Relaxed crystal structures

ZrNbP (Pnma), relaxed in PBE:
{"group": "Pnma", "cell": {"a": 6.903, "b": 3.577, "c": 8.329}, "sites": [["Zr", "4c", 0.0348, 0.25, 0.1689], ["Nb", "4c", 0.1387, 0.25, 0.5596], ["P", "4c", 0.2612, 0.25, 0.8575]]}

NbVP (Pnma), relaxed in PBE:
{"group": "Pnma", "cell": {"a": 6.42, "b": 3.411, "c": 7.712}, "sites": [["Nb", "4c", 0.0379, 0.25, 0.1681], ["V", "4c", 0.1366, 0.25, 0.5575], ["P", "4c", 0.2609, 0.25, 0.8604]]}

NbMnP (Pnma), relaxed in PBE:
{"group": "Pnma", "cell": {"a": 6.214, "b": 3.524, "c": 7.261}, "sites": [["Nb", "4c", 0.0306, 0.25, 0.1711], ["Mn", "4c", 0.1407, 0.25, 0.5608], ["P", "4c", 0.2711, 0.25, 0.8706]]}

NbMnP (Pnma), no spin, relaxed in PBE:
{"group": "Pnma", "cell": {"a": 6.1, "b": 3.66, "c": 7.017}, "sites": [["Nb", "4c", 0.0223, 0.25, 0.1782], ["Mn", "4c", 0.1498, 0.25, 0.5599], ["P", "4c", 0.281, 0.25, 0.8786]]}

TaCoSi (Pnma), relaxed in PBE:
{"group": "Pnma", "cell": {"a": 6.216, "b": 3.656, "c": 7.033}, "sites": [["Ta", "4c", 0.0203, 0.25, 0.1794], ["Co", "4c", 0.1413, 0.25, 0.5637], ["Si", "4c", 0.275, 0.25, 0.8821]]}
